Relaxed crystal structures

TlHoS2 (R-3m), relaxed in r2SCAN+rVV10:
{"group": "R-3m", "cell": {"a": 3.967, "c": 22.385}, "sites": [["Tl", "3a", 0, 0, 0], ["Ho", "3b", 0, 0, 0.5], ["S", "6c", 0, 0, 0.2329]]}

NaHoS2 (R-3m), relaxed in r2SCAN+rVV10:
{"group": "R-3m", "cell": {"a": 3.933, "c": 19.64}, "sites": [["Na", "3a", 0, 0, 0], ["Ho", "3b", 0, 0, 0.5], ["S", "6c", 0, 0, 0.2433]]}

LiHoSe2 (R-3m), relaxed in r2SCAN+rVV10:
{"group": "R-3m", "cell": {"a": 4.021, "c": 19.319}, "sites": [["Li", "3a", 0, 0, 0], ["Ho", "3b", 0, 0, 0.5], ["Se", "6c", 0, 0, 0.2508]]}

HoAgS2 (R-3m), relaxed in r2SCAN+rVV10:
{"group": "R-3m", "cell": {"a": 3.969, "c": 18.364}, "sites": [["Ag", "3a", 0, 0, 0], ["Ho", "3b", 0, 0, 0.5], ["S", "6c", 0, 0, 0.2469]]}

KHoS2 (R-3m), relaxed in r2SCAN+rVV10:
{"group": "R-3m", "cell": {"a": 3.997, "c": 21.782}, "sites": [["K", "3a", 0, 0, 0], ["Ho", "3b", 0, 0, 0.5], ["S", "6c", 0, 0, 0.2345]]}

HoAuS2 (R-3m), relaxed in r2SCAN+rVV10:
{"group": "R-3m", "cell": {"a": 4.022, "c": 22.082}, "sites": [["Au", "3a", 0, 0, 0], ["Ho", "3b", 0, 0, 0.5], ["S", "6c", 0, 0, 0.1033]]}

NaHoTe2 (R-3m), relaxed in r2SCAN+rVV10:
{"group": "R-3m", "cell": {"a": 4.377, "c": 22.241}, "sites": [["Na", "3a", 0, 0, 0], ["Ho", "3b", 0, 0, 0.5], ["Te", "6c", 0, 0, 0.2449]]}

LiHoS2 (Fd-3m), relaxed in r2SCAN+rVV10:
{"group": "Fd-3m", "origin": 2, "cell": {"a": 10.852}, "sites": [["Li", "16c", 0, 0, 0], ["Ho", "16d", 0.5, 0.5, 0.5], ["S", "32e", 0.2504, 0.2504, 0.2504]]}

LiHoS2 (P-421m), relaxed in r2SCAN+rVV10:
{"group": "P-42_1m", "cell": {"a": 6.459, "c": 3.968}, "sites": [["Li", "2a", 0, 0, 0], ["Ho", "2c", 0, 0.5, 0.2771], ["S", "4e", 0.2037, 0.7037, 0.7719]]}
